Relaxed structures: I41/amd Mo2N(001) on Pm-3m ScRh3(100)

4 cells of Mo2N(001) on 5 of ScRh3(100), with [010] along [012]; the film is strained by +2.2% and +2.2% in the plane and −2.0% along its normal. The learned potential PET-MAD placed the film on the substrate, for up to three pairs of terminations. DFT then relaxed up to 6 Å on each side of the interface, with the rest of the substrate held and the rest of the film rigid, and the same atoms of each slab alone.

The interface (48 Mo, 24 N, 45 Rh and 15 Sc atoms), relaxed in r2SCAN+rVV10:
132
Lattice="3.8909 7.7817 0 -7.7817 3.8909 0 0 0 35.84" pbc="T T F"
Rh -1.944 1.946 7.118
Sc -7.779 3.891 7.092
Sc -3.888 3.891 7.092
Sc 0.003 3.891 7.092
Rh -5.835 5.836 7.118
Rh -1.944 5.836 7.118
Rh 1.947 5.836 7.118
Sc -3.888 7.782 7.092
Sc 0.003 7.782 7.092
Rh -1.944 9.727 7.118
Rh -3.891 1.946 9.002
Rh 0 1.946 9.002
Rh -5.836 3.89 9.001
Rh -1.945 3.89 9.001
Rh 1.946 3.891 9.001
Rh -3.891 5.837 9.002
Rh 0 5.837 9.002
Rh -1.945 7.781 9.001
Rh 1.946 7.781 9.001
Rh -3.891 9.728 9.002
Sc -0.002 0.003 10.947
Rh -1.946 1.947 10.929
Sc -3.893 3.894 10.947
Sc -0.002 3.894 10.947
Rh -5.837 5.838 10.929
Rh -1.946 5.838 10.929
Rh 1.945 5.838 10.929
Sc -3.893 7.784 10.947
Sc -0.002 7.784 10.947
Rh -1.946 9.729 10.929
Rh -3.897 5.844 12.849
Rh -1.939 7.787 12.846
Rh -3.877 1.947 12.896
Rh 0.007 1.938 12.861
Rh -5.848 3.872 12.866
Rh -1.943 3.904 12.863
Rh 1.948 3.898 12.891
Rh 0.005 5.841 12.862
Rh 1.955 7.784 12.874
Rh -3.905 9.74 12.88
Sc -3.912 3.982 14.75
Sc -0.007 0.031 14.829
Rh -1.891 1.948 14.8
Sc -0.033 3.883 14.759
Rh -5.869 5.799 14.8
Rh -1.935 5.852 14.839
Rh 1.931 5.874 14.825
Sc -0.024 7.714 14.761
Sc -3.791 7.754 14.758
Rh -1.953 9.717 14.805
Rh -3.868 1.967 16.506
Rh -5.786 7.755 16.523
Rh -2.034 3.869 16.723
Rh -3.924 9.706 16.716
Rh -5.845 3.892 16.793
Rh 0.021 5.737 16.801
Rh 1.897 7.775 16.849
Rh 0.023 1.966 16.901
Rh -3.87 5.901 16.865
Rh -1.848 7.853 16.957
Mo 3.692 7.761 18.743
Mo 1.441 3.898 18.838
N -0.375 4.837 18.783
Mo -2.136 5.826 18.774
Mo -0.52 9.718 18.842
N -2.331 10.676 18.778
Mo -1.435 2.846 18.927
N -4.309 6.814 18.867
N 1.497 8.77 18.854
Mo -5.245 4.989 18.982
Mo 0.579 6.926 18.98
Mo -3.346 8.668 18.957
Mo 2.477 5.873 20.63
Mo 0.597 1.957 20.656
Mo -3.351 3.918 20.651
Mo -1.357 7.804 20.672
N -2.338 5.839 20.821
N 3.494 7.785 20.794
N 1.561 3.906 20.901
Mo -0.373 4.876 20.898
Mo 1.57 8.759 20.949
N -0.389 9.738 20.909
Mo -2.311 10.723 20.885
Mo -4.26 6.806 20.957
Mo -1.357 2.933 22.619
Mo -5.256 4.875 22.622
Mo 0.59 6.809 22.627
Mo -3.313 8.773 22.621
N 2.539 5.855 22.737
N 0.59 1.964 22.751
N -3.3 3.908 22.753
N -1.353 7.801 22.759
Mo 1.589 3.899 22.927
Mo -2.315 5.844 22.898
Mo 3.52 7.79 22.881
Mo -0.36 9.735 22.933
Mo -0.358 4.869 24.505
Mo -4.249 6.814 24.505
Mo 1.587 8.76 24.505
Mo -2.304 10.705 24.505
N -1.344 2.927 24.688
N -5.235 4.873 24.688
N 0.602 6.818 24.688
N -3.289 8.764 24.688
Mo 0.611 1.949 24.822
Mo -3.28 3.894 24.822
Mo 2.557 5.84 24.822
Mo -1.334 7.785 24.822
N -0.349 4.856 26.546
N -4.24 6.801 26.546
N 1.596 8.747 26.546
N -2.295 10.692 26.546
Mo 1.567 3.9 26.633
Mo -2.324 5.845 26.633
Mo 3.512 7.791 26.633
Mo -0.379 9.736 26.633
Mo -1.334 2.92 26.781
Mo -5.224 4.865 26.781
Mo 0.612 6.81 26.781
Mo -3.279 8.756 26.781
Mo 0.683 1.914 28.426
Mo -3.208 3.859 28.426
Mo 2.629 5.804 28.426
Mo -1.262 7.75 28.426
Mo -0.429 4.903 28.507
Mo -4.32 6.848 28.507
Mo 1.517 8.794 28.507
Mo -2.374 10.739 28.507
N 1.514 3.921 28.762
N -2.377 5.867 28.762
N 3.459 7.812 28.762
N -0.432 9.758 28.762

The strained slab of I41/amd Mo2N(001) alone (48 Mo and 24 N atoms), relaxed in r2SCAN+rVV10:
72
Lattice="3.8909 7.7817 0 -7.7817 3.8909 0 0 0 24" pbc="T T F"
N -5.917 2.99 6.95
N -0.081 4.935 6.95
N -2.026 1.044 6.95
N -3.971 6.881 6.951
Mo -0.075 0.085 7.189
Mo -3.968 2.032 7.189
Mo 1.868 3.977 7.189
Mo -2.021 5.921 7.189
Mo -1.035 2.974 7.32
Mo -4.925 4.922 7.32
Mo 0.911 6.867 7.321
Mo -2.981 8.811 7.319
Mo 0.915 2.009 8.925
Mo -2.975 3.954 8.925
Mo 2.862 5.899 8.925
Mo -1.031 7.845 8.925
Mo -2.028 1.022 9.075
Mo -5.919 2.966 9.074
Mo -0.083 4.912 9.074
Mo -3.973 6.858 9.075
N -0.066 0.045 9.162
N -3.957 1.991 9.162
N 1.879 3.936 9.162
N -2.012 5.882 9.162
Mo -1.042 2.974 10.898
Mo -4.933 4.918 10.898
Mo 0.903 6.864 10.898
Mo -2.987 8.81 10.898
N 0.899 2.004 11.03
N -2.992 3.949 11.03
N 2.844 5.894 11.03
N -1.047 7.84 11.03
Mo -0.091 0.078 11.211
Mo -3.982 2.024 11.212
Mo 1.854 3.969 11.211
Mo -2.036 5.915 11.212
Mo -2.024 1.037 12.78
Mo -5.914 2.983 12.78
Mo -0.078 4.928 12.78
Mo -3.969 6.873 12.78
N -1.064 2.987 12.962
N -4.955 4.932 12.962
N 0.882 6.878 12.962
N -3.009 8.823 12.962
Mo 0.891 2.008 13.096
Mo -2.999 3.953 13.096
Mo 2.837 5.899 13.096
Mo -1.054 7.844 13.096
N -2.015 1.025 14.82
N -5.906 2.97 14.82
N -0.069 4.915 14.82
N -3.96 6.861 14.82
Mo -0.099 0.068 14.907
Mo -3.99 2.014 14.907
Mo 1.847 3.959 14.907
Mo -2.044 5.905 14.907
Mo -1.053 2.979 15.055
Mo -4.944 4.924 15.055
Mo 0.892 6.87 15.055
Mo -2.999 8.815 15.055
Mo 0.963 1.973 16.7
Mo -2.928 3.918 16.7
Mo 2.909 5.864 16.7
Mo -0.982 7.809 16.7
Mo -2.094 1.071 16.782
Mo -5.985 3.017 16.782
Mo -0.149 4.962 16.782
Mo -4.04 6.908 16.782
N -0.152 0.09 17.036
N -4.043 2.035 17.036
N 1.794 3.981 17.036
N -2.097 5.926 17.036

The interface (48 Mo, 24 N, 45 Rh and 15 Sc atoms), relaxed in r2SCAN+rVV10:
132
Lattice="3.8909 7.7817 0 -7.7817 3.8909 0 0 0 35.84" pbc="T T F"
Rh -3.889 1.945 7.071
Rh 0.002 1.945 7.071
Rh -5.834 3.884 7.072
Rh -1.943 3.884 7.072
Rh -3.889 5.836 7.071
Rh 0.002 5.836 7.071
Rh -5.834 7.775 7.072
Rh -1.943 7.775 7.072
Rh 1.948 7.775 7.072
Rh -3.889 9.727 7.071
Rh -1.945 1.944 8.898
Sc -7.779 3.893 8.923
Sc -3.889 3.893 8.923
Sc 0.002 3.893 8.923
Rh -5.835 5.835 8.898
Rh -1.944 5.835 8.898
Rh 1.946 5.835 8.898
Sc -3.889 7.784 8.923
Sc 0.002 7.784 8.923
Rh -1.945 9.726 8.898
Rh -3.889 1.944 10.844
Rh 0.001 1.944 10.844
Rh -5.836 3.887 10.844
Rh -1.945 3.887 10.844
Rh -3.889 5.835 10.844
Rh 0.001 5.835 10.844
Rh -5.836 7.778 10.844
Rh -1.945 7.778 10.844
Rh 1.946 7.778 10.844
Rh -3.889 9.726 10.844
Rh -5.835 5.833 12.744
Rh -1.944 1.949 12.765
Sc -3.904 3.868 12.788
Sc 0.015 3.908 12.788
Rh -1.945 5.827 12.765
Rh 1.965 5.834 12.776
Sc -3.872 7.79 12.798
Sc 0.001 7.779 12.779
Sc 3.873 7.769 12.798
Rh -1.964 9.723 12.775
Rh 0.044 1.965 14.699
Rh -5.886 3.918 14.719
Rh -1.944 3.889 14.681
Rh -3.933 5.809 14.698
Rh 0.035 5.864 14.738
Rh -5.785 7.746 14.719
Rh -0.033 9.693 14.737
Rh -1.919 7.764 14.753
Rh 1.922 7.793 14.754
Rh -3.89 9.724 14.782
Sc -3.994 3.832 16.519
Sc 0.105 3.938 16.519
Sc -0.134 0.131 16.6
Rh -1.966 2.049 16.58
Rh -1.923 5.726 16.584
Sc -3.754 7.645 16.597
Rh 2.029 5.828 16.68
Sc 0.002 7.778 16.664
Rh -2.028 9.728 16.681
Rh -5.831 5.83 16.904
N -4.632 3.001 18.656
N 0.753 4.761 18.652
Mo -2.897 2.027 18.839
Mo -0.978 5.738 18.842
N -0.84 0.776 18.882
Mo -6.427 3.856 18.93
N -3.034 6.981 18.879
Mo -5.236 7.8 18.93
Mo -0.014 2.638 19.005
Mo -3.86 5.121 19.007
Mo 2.036 6.829 18.986
Mo -2.021 8.712 18.984
Mo 0.017 7.766 20.619
Mo -1.926 3.874 20.706
Mo -3.866 9.712 20.702
Mo -4.831 2.931 20.834
Mo 0.932 4.835 20.832
Mo -5.821 5.821 20.767
N -2.95 1.944 20.918
N -6.849 3.884 20.931
N -0.941 5.826 20.918
N -4.826 7.77 20.93
Mo -0.967 0.967 20.989
Mo -2.93 6.806 20.991
Mo -0.006 2.916 22.654
Mo -3.872 4.848 22.655
Mo 1.932 6.807 22.661
Mo -1.919 8.737 22.661
N -1.945 3.884 22.797
N -5.838 5.827 22.834
N -0.001 7.772 22.753
N -3.892 9.721 22.8
Mo -2.906 1.929 22.973
Mo -6.838 3.894 22.98
Mo -1.02 5.851 22.972
Mo -4.875 7.782 22.978
Mo -0.976 0.968 24.549
Mo -4.867 2.914 24.549
Mo 0.969 4.859 24.549
Mo -2.922 6.804 24.549
N -0.016 2.918 24.731
N -3.907 4.863 24.731
N 1.929 6.808 24.731
N -1.962 8.754 24.731
Mo -1.952 3.884 24.865
Mo -5.843 5.83 24.865
Mo -0.007 7.775 24.865
Mo -3.898 9.721 24.865
N -0.968 0.955 26.589
N -4.858 2.901 26.589
N 0.978 4.846 26.589
N -2.913 6.792 26.589
Mo -2.942 1.945 26.676
Mo -6.833 3.89 26.676
Mo -0.997 5.836 26.676
Mo -4.888 7.781 26.676
Mo -0.006 2.91 26.824
Mo -3.897 4.855 26.824
Mo 1.939 6.801 26.824
Mo -1.952 8.746 26.824
Mo -1.88 3.849 28.47
Mo -5.771 5.795 28.47
Mo 0.065 7.74 28.47
Mo -3.826 9.686 28.47
Mo -1.047 1.002 28.551
Mo -4.938 2.948 28.551
Mo 0.899 4.893 28.551
Mo -2.992 6.838 28.551
N -2.995 1.966 28.805
N -6.886 3.912 28.805
N -1.05 5.857 28.805
N -4.941 7.802 28.805
